Relaxed structures from a DFT study of these cases:
- a regular As-As bond near the interface of Al2O3 on As-terminated In0.5Ga0.5As(001)
- a regular As-As bond with added H near the interface of Al2O3 on As-terminated In0.5Ga0.5As(001)

They can include metastable forms and reference structures, such as a clean host or a free molecule. Learned potentials proposed many of the starting structures, and made any amorphous part.

A periodic cell (Al58As56Ga24H5In24O81, charge +2, net moment 1 μB), relaxed in r2SCAN:
248
Lattice="11.849 0 0 0 11.7451 0 -0.5169 -0.4714 31.2563" pbc="T T T"
As 0.914 0.724 0.221
As 7.95 2.067 0.249
As 4.118 4.674 0.186
As 8.134 7.699 0.255
As 10.617 4.792 0.375
H 5.208 5.711 0.414
As 0.63 6.469 0.447
As 9.579 9.682 0.638
As 3.997 9.93 0.66
In 11.768 2.74 1.57
In 5.717 2.933 1.673
In 5.952 8.588 1.705
Ga 2.586 11.637 1.746
Ga 8.515 -0.013 1.751
Ga 2.555 5.646 1.849
Ga 9.008 5.896 1.863
In 11.649 8.56 1.868
As 4.117 1.355 3.085
As 10.063 1.37 3.112
As 7.37 4.403 3.101
As 4.087 7.19 3.107
As 1.383 4.093 3.304
As 1.381 10.085 3.259
As 7.296 10.175 3.281
As 10.119 7.255 3.52
Ga 8.663 2.812 4.585
In 5.689 5.729 4.644
Ga 2.824 2.744 4.718
Ga 2.776 8.636 4.684
In 5.634 11.636 4.677
In 11.575 11.592 4.652
In 11.692 5.618 4.791
Ga 8.668 8.727 4.812
As 1.402 1.263 6.118
As 7.302 1.344 6.084
As 4.091 10.126 6.149
As 4.157 4.23 6.157
As 9.992 4.199 6.162
As 1.431 7.165 6.161
As 7.254 7.205 6.152
As 10.051 10.159 6.219
In 11.64 2.729 7.591
In 5.736 2.758 7.643
Ga 2.765 5.69 7.607
Ga 8.628 5.71 7.601
In 11.647 8.619 7.64
In 5.676 8.662 7.644
Ga 2.721 11.559 7.639
Ga 8.642 11.624 7.6
As 1.372 4.235 9.041
As 4.111 1.283 9.092
As 10.028 1.288 9.062
As 7.296 4.256 9.108
As 4.097 7.145 9.075
As 9.997 7.16 9.078
As 1.379 10.088 9.117
As 7.286 10.146 9.065
Ga 2.735 2.783 10.514
Ga 8.687 2.761 10.512
In 11.578 5.643 10.529
Ga 8.617 8.654 10.534
In 5.657 5.696 10.582
Ga 2.729 8.571 10.553
In 5.706 11.564 10.597
In 11.595 11.555 10.55
As 1.337 1.347 11.953
As 7.326 1.348 12.008
As 10.037 4.142 12.04
As 1.321 7.098 11.994
As 7.247 7.179 12.02
As 4.134 9.999 11.997
As 9.977 10.113 12.012
As 4.066 4.215 12.058
Ga 2.727 -0.189 13.262
Ga 8.595 5.625 13.381
In 11.531 8.552 13.417
Ga 8.67 -0.102 13.491
In 5.746 2.797 13.51
Ga 2.638 5.643 13.517
In -0.2 2.723 13.588
In 5.68 8.579 13.625
As 4.161 1.138 14.735
As 1.279 10.18 14.672
As 9.939 7.012 14.84
As 7.379 10.16 14.937
As 7.271 4.32 15.036
As 3.948 7.075 15.015
As 10.075 1.281 15.137
As 1.381 4.123 15.16
Ga 2.67 8.873 16.177
Ga 2.87 2.407 16.345
Ga 8.724 8.558 16.332
In 5.573 11.403 16.397
Ga 8.631 2.834 16.47
In 11.478 5.645 16.456
In -0.178 11.373 16.504
In 5.559 5.652 16.609
As 6.485 7.986 17.333
As 0.685 7.855 17.433
H 8.394 0.24 17.747
As 2.039 0.454 17.811
As 7.276 1.264 17.794
As 4.54 3.436 17.807
As 10.593 9.335 17.845
As 3.712 10.298 17.907
As 9.916 4.433 18.233
H 1.071 7.642 18.884
Al 2.99 4.021 19.434
H 9.879 7.898 19.402
O 9.643 -0.259 19.732
O 1.374 4.707 19.749
Al 6.404 8.034 19.68
Al -0.182 3.744 19.845
O 0.042 1.946 19.921
Al 8.686 5.785 19.944
Al 1.631 1.068 20.133
O 6.981 6.315 20.095
Al 7.501 1.748 20.206
O 9.55 7.406 20.216
O 6.886 9.674 20.172
O 4.62 0.451 20.303
Al 10.431 1.046 20.483
O 9.17 2.328 20.528
O 3.813 5.22 20.549
Al 8.37 10.651 20.509
Al 4.537 2.091 20.65
O 2.741 2.528 20.587
O 6.171 2.859 20.687
Al 5.69 10.954 20.773
O 7.226 0.184 21.045
Al 2.083 5.873 21.039
Al 5.419 5.916 20.959
O 5.149 7.676 20.978
O 1.271 -0.075 21.369
O 2.547 7.537 21.412
O 11.153 3.865 21.572
O 8.735 4.992 21.563
O 0.328 6.418 21.685
Al 10.058 8.251 21.726
O 9.208 9.831 21.842
O -0.177 8.968 21.911
Al 9.347 3.357 21.998
Al 3.941 8.485 22.066
O 4.725 10.142 22.064
O 10.561 0.729 22.263
O 4.422 2.723 22.433
Al 6.18 3.378 22.444
O 6.21 5.197 22.408
Al 0.789 10.439 22.439
O 1.984 4.792 22.493
Al 1.103 7.846 22.465
O 7.808 2.61 22.647
Al 0.179 4.969 22.647
Al 2.737 3.24 22.759
Al 7.91 5.926 22.889
O 9.273 7.191 22.925
O 2.103 9.389 23.025
Al 9.8 10.857 23.188
Al 11.434 1.854 23.338
O 1.255 2.462 23.31
Al 4.818 11.03 23.632
O 5.914 0.791 23.736
O 10.121 3.019 23.66
O 4.101 7.746 23.731
O -0.369 10.745 23.836
O 8.524 0.039 23.973
Al 7.514 1.493 23.984
O 3.559 0.549 24.151
O 7.105 7.108 24.191
O 1.226 7.375 24.179
O 6.103 3.2 24.292
O -0.394 5.185 24.333
Al 4.665 1.978 24.442
O 8.318 4.89 24.362
O 6.173 10.057 24.383
O 9.102 9.457 24.493
O 3.251 3.325 24.611
Al 8.821 7.739 24.587
Al 2.631 8.58 24.647
Al 5.417 7.22 24.774
Al 9.958 4.31 24.894
O 3.807 9.994 24.895
O -0.008 1.415 25.02
Al 7.771 10.477 24.952
Al 6.692 4.645 25.107
Al 1.546 2.41 25.215
O 5.141 5.519 25.278
Al -0.094 -0.273 25.422
Al 0.824 6.083 25.359
Al 3.053 -0.273 25.709
O 7.921 1.669 25.785
Al 3.629 4.643 25.809
O 2.499 5.926 25.948
O 9.606 6.996 25.917
Al 5.377 9.881 26.012
O 1.393 10.739 25.956
O 1.009 3.717 26.236
O 2.472 1.325 26.302
O 4.965 1.987 26.263
O 5.372 8.117 26.315
O 9.871 3.465 26.439
O 2.291 8.453 26.408
O 10.339 0.041 26.486
Al 9.549 1.673 26.591
O 7.17 10.285 26.594
O 6.844 4.09 26.746
Al 6.585 2.326 26.759
O 4.463 11.138 26.903
O 0.312 6.71 26.952
Al 10.589 7.571 27.233
O 11.175 9.258 27.281
O 3.54 3.869 27.447
Al 1.164 9.565 27.39
Al 3.53 2.053 27.543
Al 2.175 6.969 27.516
Al 1.129 3.668 27.978
Al 5.24 7.619 28.039
Al 10.647 10.832 28
Al 9.714 3.71 28.301
Al 6.779 4.84 28.341
O 3.869 6.531 28.267
Al 7.723 10.027 28.264
O 9.402 1.933 28.364
O 6.92 2.018 28.426
O 6.619 6.577 28.407
O 8.422 8.465 28.358
O 0.488 11.14 28.387
O 1.875 2.148 28.63
O -0.474 4.121 28.665
O 1.716 5.311 28.689
O 1.778 8.432 28.741
O 9.078 11.118 28.74
Al 4.78 11.237 28.664
O 8.484 4.911 28.753
O 10.335 6.767 28.817
O 4.721 9.145 28.793
O 4.47 1.346 28.915
Al 3.657 4.886 28.978
O 6.57 11.168 29.022
Al 8.448 6.854 29.069
Al 8.028 0.812 29.212
O 5.45 4.1 29.221
O 2.988 11.035 29.179
Al -0.065 5.766 29.28
Al 1.573 0.477 29.357
Al 3.089 9.276 29.576
Al 5.697 2.358 29.706
H 9.481 9.41 30.464

A periodic cell (Al58As56Ga24H5In24O81, charge +2, net moment 1 μB), relaxed in r2SCAN:
248
Lattice="11.849 0 0 0 11.7451 0 -0.5169 -0.4714 31.2563" pbc="T T T"
As 0.905 0.727 0.237
As 4.121 4.691 0.21
As 7.95 2.063 0.256
As 8.139 7.711 0.271
As 10.634 4.834 0.404
H 5.214 5.73 0.411
As 0.653 6.501 0.48
As 9.586 9.698 0.641
As 3.981 9.925 0.659
In 11.783 2.766 1.569
In 5.733 2.956 1.677
In 5.962 8.619 1.7
Ga 2.598 11.657 1.746
Ga 8.524 0.007 1.755
Ga 2.575 5.675 1.875
Ga 9.019 5.93 1.886
In 11.662 8.599 1.877
As 4.132 1.38 3.082
As 10.076 1.397 3.111
As 7.386 4.429 3.106
As 4.107 7.225 3.118
As 1.397 4.115 3.313
As 1.399 10.117 3.268
As 7.306 10.201 3.283
As 10.139 7.292 3.532
Ga 8.684 2.844 4.584
In 5.715 5.765 4.646
Ga 2.847 2.773 4.718
Ga 2.797 8.673 4.689
In 11.596 11.633 4.65
In 5.653 11.673 4.676
In 11.713 5.651 4.794
Ga 8.688 8.766 4.814
As 1.424 1.3 6.118
As 7.322 1.383 6.082
As 10.013 4.234 6.162
As 4.179 4.266 6.151
As 1.452 7.203 6.16
As 7.281 7.241 6.151
As 4.11 10.167 6.152
As 10.074 10.202 6.216
Ga 8.67 -0.074 7.593
In 5.763 2.805 7.637
In 11.668 2.772 7.586
Ga 2.795 5.731 7.598
Ga 8.658 5.752 7.601
In 5.707 8.707 7.632
In 11.674 8.666 7.633
Ga 2.744 11.604 7.639
As 1.402 4.281 9.03
As 4.136 1.336 9.085
As 10.055 1.335 9.054
As 7.323 4.299 9.105
As 4.132 7.189 9.058
As 10.029 7.208 9.074
As 1.402 10.135 9.115
As 7.316 10.193 9.052
In 11.618 -0.139 10.549
Ga 2.765 2.841 10.509
Ga 8.72 2.809 10.506
In 11.616 5.693 10.518
Ga 2.771 8.619 10.528
Ga 8.652 8.711 10.522
In 5.742 -0.124 10.574
In 5.692 5.752 10.571
As 1.362 1.407 11.938
As 7.364 1.388 11.997
As 10.066 4.203 12.024
As 1.379 7.143 11.968
As 7.289 7.235 12.005
As 4.171 10.058 11.966
As 10 10.165 12.015
As 4.107 4.275 12.052
Ga 2.76 -0.135 13.226
Ga 8.64 5.692 13.374
In 11.592 8.601 13.372
Ga 8.7 -0.044 13.505
In 5.801 2.857 13.485
Ga 2.686 5.706 13.514
In -0.177 2.787 13.571
In 5.736 8.662 13.582
As 1.298 10.253 14.625
As 4.179 1.218 14.684
As 10.024 7.069 14.811
As 7.313 4.385 15.016
As 3.988 7.203 14.988
As 7.393 10.227 14.963
As 10.102 1.355 15.13
As 1.398 4.203 15.131
Ga 2.667 8.968 16.154
Ga 2.896 2.505 16.288
Ga 8.883 8.683 16.259
In 5.576 -0.196 16.385
Ga 8.67 2.916 16.483
In 5.512 5.681 16.512
In 11.529 5.721 16.483
In -0.185 11.394 16.468
H 5.904 8.834 17.119
As 0.721 7.942 17.437
As 6.882 7.739 17.477
H 8.4 0.311 17.74
As 2.037 0.533 17.737
As 4.569 3.515 17.725
As 7.294 1.349 17.791
As 10.636 9.421 17.899
As 3.689 10.41 17.873
As 9.976 4.495 18.256
H 1.15 7.731 18.875
Al 3.024 3.971 19.415
O 9.638 -0.243 19.721
O 1.415 4.669 19.749
O 6.882 5.905 19.848
O 0.036 1.944 19.898
Al -0.151 3.742 19.86
Al 6.929 7.859 19.915
Al 8.638 5.713 19.99
Al 1.61 1.036 20.084
O 6.906 9.655 20.114
Al 7.473 1.752 20.225
O 4.571 0.356 20.368
O 8.772 7.497 20.412
Al 10.426 1.056 20.48
O 9.151 2.335 20.523
O 2.773 2.458 20.484
Al 8.359 10.663 20.476
O 3.827 5.168 20.551
O 6.089 2.795 20.725
Al 5.692 10.87 20.747
Al 4.488 1.974 20.785
Al 5.473 5.766 20.887
O 7.193 0.169 21.009
Al 2.133 5.842 21.041
O 5.445 7.543 21.068
O 1.181 -0.121 21.292
O 2.638 7.516 21.422
O 11.174 3.834 21.593
O 8.759 4.96 21.616
O 0.385 6.389 21.609
Al 9.861 8.242 21.668
O -0.291 8.896 21.85
O 9.13 9.866 21.858
Al 9.346 3.319 22.021
Al 4.138 8.326 22.033
O 4.761 10.037 22.059
O 10.532 0.749 22.262
O 6.238 5.143 22.413
Al 1.088 7.849 22.407
Al 0.675 10.4 22.377
O 4.369 2.688 22.496
Al 6.168 3.342 22.471
O 1.992 4.781 22.517
O 7.793 2.565 22.644
Al 0.182 4.987 22.635
Al 2.731 3.268 22.902
Al 7.932 5.901 22.932
O 9.305 7.158 22.994
O 1.954 9.393 23.049
Al 9.744 10.851 23.198
Al 11.424 1.848 23.345
O 1.258 2.433 23.356
Al 4.793 10.977 23.619
O 5.89 0.756 23.727
O 10.106 2.998 23.681
O 4.112 7.713 23.734
O 11.418 10.728 23.811
O 8.487 0.024 24.002
Al 7.483 1.474 24.003
O 1.236 7.302 24.115
O 3.543 0.511 24.158
O 7.103 7.075 24.221
O 6.1 3.153 24.315
O -0.398 5.162 24.327
O 8.311 4.851 24.397
O 6.147 10.03 24.4
Al 4.651 1.928 24.469
O 9.071 9.441 24.522
Al 8.823 7.72 24.624
Al 2.588 8.56 24.594
O 3.247 3.303 24.678
Al 5.414 7.186 24.793
Al 9.958 4.291 24.91
O 3.774 9.956 24.88
O -0.046 1.38 25.029
Al 7.74 10.455 24.977
Al 6.685 4.611 25.127
Al 1.502 2.36 25.263
O 5.135 5.485 25.296
Al 0.819 6.075 25.337
Al -0.138 -0.316 25.403
Al 3.022 -0.316 25.705
O 7.902 1.648 25.803
Al 3.629 4.624 25.855
O 2.478 5.886 25.958
O 9.578 6.958 25.96
Al 5.342 9.845 26.017
O 1.352 10.717 25.953
O 2.457 1.282 26.318
O 4.952 1.943 26.285
O 0.972 3.667 26.272
O 5.35 8.085 26.331
O 2.247 8.421 26.368
O 10.311 0.004 26.489
O 9.862 3.44 26.452
Al 9.537 1.645 26.595
O 7.134 10.256 26.615
Al 6.57 2.298 26.78
O 6.822 4.062 26.769
O 0.301 6.686 26.93
O 4.423 11.093 26.909
Al 10.588 7.532 27.249
O 11.153 9.226 27.285
Al 1.139 9.534 27.372
O 3.528 3.837 27.477
Al 2.149 6.947 27.503
Al 3.509 2.018 27.561
Al 1.103 3.638 28.007
Al 10.626 10.801 28.002
Al 5.222 7.589 28.054
Al 9.698 3.683 28.302
O 3.846 6.502 28.266
Al 7.698 10.001 28.28
O 9.387 1.906 28.37
O 6.907 1.994 28.445
Al 6.764 4.811 28.364
O 6.601 6.549 28.432
O 8.4 8.442 28.384
O 0.464 11.108 28.399
O 1.859 2.117 28.646
O 11.352 4.085 28.702
O 1.689 5.281 28.711
O 1.768 8.41 28.72
O 9.058 11.092 28.748
Al 4.76 11.208 28.671
O 8.471 4.885 28.771
O 10.333 6.739 28.837
O 4.703 9.116 28.806
O 4.456 1.315 28.929
Al 3.632 4.866 28.998
O 6.549 11.146 29.039
Al 8.439 6.829 29.082
Al 8.017 0.788 29.221
O 5.434 4.072 29.243
O 2.968 11.01 29.19
Al -0.087 5.724 29.334
Al 1.55 0.445 29.363
Al 3.066 9.25 29.574
Al 5.681 2.329 29.719
H 9.485 9.414 30.464

A periodic cell (Al58As56Ga24H5In24O81, charge +2, net moment 1 μB), relaxed in r2SCAN:
248
Lattice="11.849 0 0 0 11.7451 0 -0.5169 -0.4714 31.2563" pbc="T T T"
As 0.904 0.711 0.227
As 4.134 4.701 0.231
As 7.963 2.064 0.281
As 8.106 7.731 0.265
As 10.633 4.814 0.415
H 5.245 5.717 0.446
As 0.657 6.48 0.527
As 3.452 9.33 0.648
As 9.589 9.686 0.655
In 11.786 2.732 1.568
In 5.778 8.707 1.563
Ga 2.626 11.445 1.607
In 5.707 2.911 1.699
Ga 8.514 -0.015 1.766
Ga 2.608 5.696 1.925
Ga 8.986 5.919 1.862
In 11.672 8.59 1.897
As 4.08 1.28 3.011
As 10.072 1.368 3.123
As 7.37 4.396 3.113
As 4.168 7.178 3.192
As 7.235 10.153 3.22
As 1.398 4.088 3.305
As 1.374 10.113 3.306
As 10.113 7.263 3.518
Ga 8.668 2.812 4.57
In 5.628 11.644 4.634
Ga 2.828 2.696 4.671
In 5.695 5.693 4.683
Ga 2.781 8.621 4.67
In 11.566 11.593 4.665
In 11.695 5.619 4.769
Ga 8.629 8.725 4.763
As 1.401 1.265 6.121
As 7.297 1.342 6.07
As 4.089 10.14 6.137
As 4.148 4.179 6.155
As 9.996 4.209 6.156
As 1.427 7.164 6.158
As 7.267 7.197 6.156
As 10.014 10.156 6.197
Ga 8.639 -0.111 7.573
In 11.65 2.747 7.565
In 5.742 2.752 7.628
Ga 2.772 5.678 7.569
Ga 8.648 5.724 7.59
In 11.636 8.63 7.597
In 5.682 8.677 7.598
Ga 2.727 11.567 7.619
As 10.033 1.303 9.041
As 1.383 4.243 9.03
As 4.113 7.151 9.036
As 7.284 10.158 9.044
As 4.112 1.296 9.089
As 7.304 4.261 9.096
As 10.008 7.183 9.077
As 1.371 10.097 9.095
Ga 2.748 2.807 10.493
Ga 8.703 2.776 10.487
In 5.678 5.724 10.543
In 11.599 5.662 10.492
Ga 2.749 8.584 10.488
Ga 8.617 8.682 10.498
In 11.602 11.581 10.522
In 5.72 -0.155 10.556
As 1.351 1.372 11.939
As 1.365 7.115 11.947
As 4.148 10.026 11.949
As 7.342 1.354 11.996
As 10.045 4.178 12.01
As 4.09 4.251 12.04
As 7.265 7.208 12.004
As 9.963 10.149 11.994
Ga 2.757 -0.17 13.213
In 11.558 8.572 13.307
Ga 8.624 5.666 13.356
Ga 8.682 -0.069 13.496
In -0.201 2.759 13.541
In 5.786 2.842 13.464
Ga 2.666 5.68 13.48
In 5.707 8.646 13.559
As 1.235 10.242 14.584
As 4.176 1.192 14.696
As 10.029 7.043 14.786
As 7.299 4.375 15.008
As 3.971 7.182 14.967
As 7.394 10.153 14.985
As 10.057 1.359 15.118
As 1.376 4.19 15.098
Ga 2.501 8.827 16.053
Ga 2.902 2.556 16.252
Ga 8.903 8.607 16.285
In 5.771 -0.054 16.364
In -0.266 11.374 16.417
Ga 8.669 2.944 16.495
In 5.523 5.702 16.502
In 11.506 5.679 16.456
As 6.93 7.72 17.466
As 0.669 7.902 17.46
As 3.583 10.564 17.485
As 1.918 0.62 17.673
As 4.581 3.537 17.695
H 8.47 0.369 17.816
As 7.36 1.398 17.898
As 10.63 9.42 17.917
As 9.985 4.503 18.271
H 1.181 7.736 18.875
H 3.602 10.074 18.92
Al 3.051 3.982 19.402
O 9.693 -0.219 19.739
O 1.442 4.679 19.748
O 6.883 5.954 19.824
O 0.063 1.976 19.904
Al -0.13 3.773 19.876
Al 6.944 7.911 19.908
Al 8.639 5.758 19.977
Al 1.616 1.052 20.066
O 6.942 9.706 20.121
O 4.645 0.34 20.323
Al 7.513 1.804 20.378
O 2.813 2.429 20.39
O 8.783 7.534 20.417
Al 10.467 1.083 20.509
O 9.206 2.371 20.54
O 3.848 5.191 20.528
Al 8.413 10.691 20.494
O 6.07 2.812 20.728
Al 4.493 1.953 20.789
Al 5.774 10.909 20.833
Al 5.481 5.811 20.876
Al 2.162 5.86 21.035
O 7.263 0.19 21.087
O 5.456 7.592 21.053
O 1.21 -0.127 21.254
O 2.67 7.541 21.403
O 11.194 3.88 21.606
O 8.757 4.997 21.605
O 0.418 6.412 21.592
Al 9.885 8.259 21.678
O -0.266 8.916 21.84
O 9.162 9.883 21.872
Al 9.375 3.373 22.033
Al 4.157 8.357 22.049
O 4.793 10.067 22.085
O 10.581 0.782 22.28
O 6.239 5.178 22.394
Al 1.118 7.876 22.389
Al 0.691 10.426 22.378
O 4.346 2.71 22.482
Al 6.145 3.38 22.47
O 2.022 4.81 22.515
O 7.786 2.576 22.584
Al 0.212 5.028 22.647
Al 7.936 5.934 22.939
Al 2.749 3.319 22.981
O 9.326 7.181 23.001
O 1.989 9.419 23.025
Al 9.755 10.844 23.239
Al 11.433 1.889 23.378
O 1.27 2.479 23.39
O 5.901 0.791 23.708
O 10.102 3.036 23.693
O 4.135 7.731 23.735
Al 4.81 11.003 23.654
O 11.439 10.737 23.818
O 8.504 0.058 24.005
Al 7.494 1.511 23.998
O 1.258 7.327 24.088
O 3.562 0.536 24.177
O 7.117 7.115 24.209
O 6.122 3.176 24.298
O -0.377 5.191 24.333
O 8.313 4.873 24.394
O 6.173 10.077 24.425
Al 4.67 1.946 24.502
O 9.085 9.474 24.526
Al 8.838 7.748 24.632
Al 2.608 8.588 24.588
O 3.285 3.332 24.713
Al 5.432 7.206 24.807
Al 9.971 4.337 24.936
O 3.797 9.978 24.884
O -0.034 1.392 25.044
Al 7.763 10.498 25.008
Al 6.701 4.617 25.15
Al 1.505 2.369 25.308
O 5.157 5.503 25.303
Al 0.829 6.132 25.338
Al -0.127 -0.306 25.42
Al 3.043 -0.299 25.727
O 7.909 1.676 25.804
Al 3.649 4.657 25.896
O 1.375 10.734 25.936
O 2.481 5.902 25.956
O 9.598 6.971 25.954
Al 5.369 9.864 26.044
O 2.483 1.299 26.339
O 4.98 1.967 26.3
O 0.979 3.671 26.304
O 5.369 8.104 26.338
O 2.258 8.433 26.339
O 10.312 0.023 26.491
O 9.87 3.467 26.466
Al 9.546 1.671 26.613
O 7.162 10.268 26.637
Al 6.591 2.308 26.82
O 6.836 4.074 26.787
O 0.305 6.729 26.917
O 4.448 11.118 26.916
Al 10.585 7.558 27.271
O 11.161 9.256 27.272
Al 1.154 9.55 27.359
O 3.544 3.859 27.504
Al 2.152 6.976 27.512
Al 3.522 2.039 27.598
Al 1.118 3.66 28.038
Al 10.649 10.826 28.016
Al 5.229 7.616 28.073
Al 9.713 3.701 28.337
O 3.859 6.517 28.255
Al 7.732 10.004 28.304
O 9.405 1.923 28.382
Al 6.778 4.843 28.382
O 6.613 6.58 28.436
O 8.457 8.446 28.362
O 0.496 11.135 28.37
O 6.932 2.007 28.477
O 1.883 2.136 28.667
O 11.369 4.1 28.728
O 1.694 5.313 28.724
O 1.787 8.443 28.678
Al 4.779 11.212 28.69
O 8.486 4.91 28.779
O 4.719 9.153 28.803
O 9.083 11.105 28.764
O 4.488 1.333 28.941
O 10.363 6.751 28.857
Al 3.646 4.897 29.028
Al 8.464 6.851 29.122
O 6.575 11.151 29.052
O 2.996 11.037 29.21
Al 8.031 0.79 29.257
O 5.455 4.095 29.258
Al 1.568 0.453 29.38
Al -0.074 5.734 29.388
Al 3.072 9.272 29.606
Al 5.699 2.352 29.752
H 9.511 9.419 30.487

A periodic cell (Al58As56Ga24H5In24O81, charge +1), relaxed in r2SCAN:
248
Lattice="11.849 0 0 0 11.7451 0 -0.5169 -0.4714 31.2563" pbc="T T T"
As 0.937 0.729 0.229
As 7.944 2.057 0.25
As 4.135 4.699 0.205
As 8.126 7.74 0.258
As 10.657 4.829 0.408
H 5.244 5.724 0.395
As 0.68 6.497 0.507
As 3.481 9.348 0.634
As 9.612 9.698 0.644
In 11.812 2.748 1.571
In 5.803 8.715 1.561
Ga 2.66 11.462 1.609
In 5.728 2.935 1.698
Ga 8.53 -0.004 1.761
Ga 2.633 5.704 1.915
Ga 9.014 5.935 1.864
In 11.701 8.607 1.895
As 4.116 1.296 3.026
As 10.097 1.379 3.122
As 7.4 4.412 3.122
As 4.197 7.185 3.191
As 7.265 10.161 3.223
As 1.427 4.105 3.311
As 1.41 10.127 3.315
As 10.146 7.279 3.523
Ga 8.705 2.826 4.587
Ga 2.862 2.716 4.689
In 5.73 5.714 4.703
Ga 2.824 8.633 4.687
In 11.604 11.614 4.681
In 5.672 11.659 4.652
In 11.733 5.64 4.786
Ga 8.667 8.744 4.782
As 1.441 1.284 6.146
As 7.341 1.354 6.094
As 4.188 4.195 6.18
As 10.04 4.223 6.175
As 1.472 7.176 6.181
As 7.304 7.218 6.181
As 4.146 10.145 6.159
As 10.058 10.173 6.219
Ga 8.69 -0.092 7.614
In 11.695 2.771 7.609
Ga 2.814 5.692 7.613
Ga 8.692 5.744 7.617
In 11.687 8.649 7.629
Ga 2.783 11.577 7.64
In 5.786 2.763 7.66
In 5.738 8.696 7.66
As 4.168 1.294 9.123
As 10.081 1.326 9.086
As 1.43 4.258 9.087
As 7.351 4.28 9.118
As 4.151 7.167 9.086
As 10.065 7.194 9.105
As 1.433 10.113 9.12
As 7.356 10.176 9.106
Ga 2.802 2.797 10.543
Ga 8.747 2.813 10.537
In -0.171 -0.141 10.553
In 5.779 -0.143 10.623
In 5.723 5.726 10.587
In 11.647 5.693 10.559
Ga 2.79 8.604 10.558
Ga 8.715 8.702 10.567
As 1.409 1.371 12.005
As 7.395 1.397 12.043
As 1.392 7.149 12.031
As 7.326 7.217 12.022
As 4.2 10.036 12.015
As 4.142 4.239 12.082
As 10.099 4.201 12.075
As 10.109 10.156 12.058
Ga 2.812 -0.166 13.312
Ga 8.681 5.713 13.415
Ga 8.8 -0.026 13.488
Ga 2.696 5.661 13.518
In -0.162 8.64 13.515
In -0.129 2.785 13.612
In 5.816 2.838 13.562
In 5.768 8.618 13.609
As 4.163 1.235 14.802
As 1.469 10.223 14.839
As 9.999 7.135 14.893
As 7.462 10.24 14.886
As 4.031 7.102 14.993
As 7.346 4.41 15.067
As 10.17 1.336 15.164
As 1.421 4.224 15.187
In 5.694 -0.214 16.324
Ga 2.852 8.831 16.334
Ga 8.825 8.773 16.337
Ga 2.817 2.485 16.437
Ga 8.739 2.934 16.466
In 11.546 5.775 16.5
In 5.572 5.701 16.604
In -0.082 11.451 16.602
As 6.626 7.968 17.535
As 0.763 7.961 17.558
H 8.45 0.321 17.716
As 7.35 1.363 17.735
As 2.118 0.559 17.827
As 4.566 3.484 17.831
As 4.744 9.621 17.895
As 10.658 9.459 17.979
As 9.955 4.533 18.242
H 1.09 7.672 19.008
H 3.894 0.263 19.336
Al 2.935 4.007 19.405
O 1.349 4.712 19.74
O 9.55 -0.203 19.761
O 6.854 5.899 19.843
O -0.07 2.002 19.937
Al -0.224 3.794 19.867
Al 6.928 7.82 19.923
Al 8.613 5.7 19.987
O 4.53 0.438 20.086
Al 1.477 1.116 20.071
Al 7.474 1.739 20.152
O 6.971 9.579 20.207
O 8.771 7.472 20.406
Al 10.367 1.077 20.518
O 9.108 2.357 20.535
O 3.782 5.189 20.538
Al 5.614 10.745 20.491
Al 8.307 10.679 20.545
Al 4.482 2.15 20.607
O 2.69 2.508 20.561
O 6.137 2.803 20.683
O 7.024 0.159 20.874
Al 5.437 5.772 20.888
Al 2.096 5.87 21.041
O 5.426 7.542 21.08
O 1.122 -0.083 21.27
O 2.607 7.548 21.387
O 11.122 3.888 21.598
O 8.715 4.963 21.616
O 0.36 6.415 21.607
Al 9.841 8.249 21.66
O -0.317 8.923 21.834
O 9.122 9.88 21.888
O 4.684 10.114 21.93
Al 9.313 3.336 22.041
Al 4.108 8.357 21.991
O 10.493 0.767 22.288
O 4.385 2.695 22.39
Al 6.165 3.329 22.45
O 6.21 5.137 22.4
Al 1.063 7.883 22.383
Al 0.643 10.433 22.363
O 1.969 4.784 22.493
Al 0.164 5.01 22.638
O 7.782 2.556 22.661
Al 2.712 3.234 22.782
Al 7.903 5.914 22.927
O 9.289 7.166 22.988
O 1.936 9.426 23.008
Al 9.73 10.84 23.242
O 1.232 2.445 23.31
Al 11.399 1.87 23.352
Al 4.787 11 23.552
O 5.875 0.765 23.722
O 10.09 3.026 23.693
O 4.096 7.747 23.69
O 11.41 10.742 23.819
O 8.454 0.024 23.999
Al 7.461 1.484 24.023
O 3.524 0.535 24.098
O 1.222 7.333 24.08
O 7.084 7.093 24.2
O 6.072 3.16 24.293
O 11.434 5.193 24.323
O 6.122 10.018 24.333
O 8.284 4.865 24.389
Al 4.632 1.94 24.461
O 9.059 9.446 24.526
O 3.24 3.306 24.601
Al 8.811 7.72 24.622
Al 2.573 8.59 24.554
Al 5.386 7.196 24.759
O 3.763 9.988 24.819
Al 9.94 4.326 24.921
Al 7.702 10.444 24.945
O -0.037 1.403 25.018
Al 6.655 4.615 25.111
Al 1.512 2.389 25.217
O 5.108 5.494 25.253
Al 0.807 6.116 25.314
Al -0.136 -0.285 25.406
Al 3.016 -0.29 25.661
O 7.884 1.667 25.81
Al 3.597 4.628 25.808
O 2.465 5.907 25.92
O 9.577 6.954 25.948
O 1.357 10.741 25.924
Al 5.31 9.851 25.969
O 0.98 3.685 26.24
O 2.464 1.309 26.273
O 4.944 1.96 26.268
O 5.318 8.095 26.292
O 2.245 8.444 26.314
O 10.306 0.038 26.476
O 9.846 3.463 26.456
Al 9.519 1.67 26.606
O 7.097 10.244 26.575
Al 6.552 2.32 26.791
O 6.799 4.084 26.756
O 0.296 6.724 26.899
O 4.409 11.11 26.862
Al 10.577 7.551 27.248
O 11.145 9.25 27.253
Al 1.141 9.555 27.34
O 3.514 3.857 27.441
Al 3.493 2.037 27.545
Al 2.142 6.981 27.473
Al 1.097 3.657 27.979
Al 5.202 7.617 28.03
Al 10.622 10.819 27.988
O 3.834 6.521 28.231
Al 7.691 10.005 28.242
Al 9.687 3.703 28.318
O 8.424 8.452 28.337
O 9.377 1.924 28.375
Al 6.75 4.847 28.35
O 6.587 6.585 28.414
O 0.464 11.132 28.363
O 6.9 2.02 28.451
O 1.853 2.129 28.612
Al 4.748 11.21 28.633
O 11.351 4.099 28.687
O 1.681 5.294 28.693
O 1.772 8.442 28.656
O 9.044 11.103 28.714
O 8.458 4.91 28.762
O 10.345 6.75 28.837
O 4.701 9.155 28.765
O 4.455 1.332 28.898
Al 3.617 4.89 28.974
O 6.545 11.161 28.993
Al 8.442 6.857 29.095
Al 7.995 0.79 29.218
O 5.418 4.095 29.216
O 2.972 11.031 29.17
Al 1.551 0.454 29.349
Al -0.088 5.725 29.364
Al 3.06 9.27 29.581
Al 5.66 2.352 29.72
H 9.524 9.433 30.472
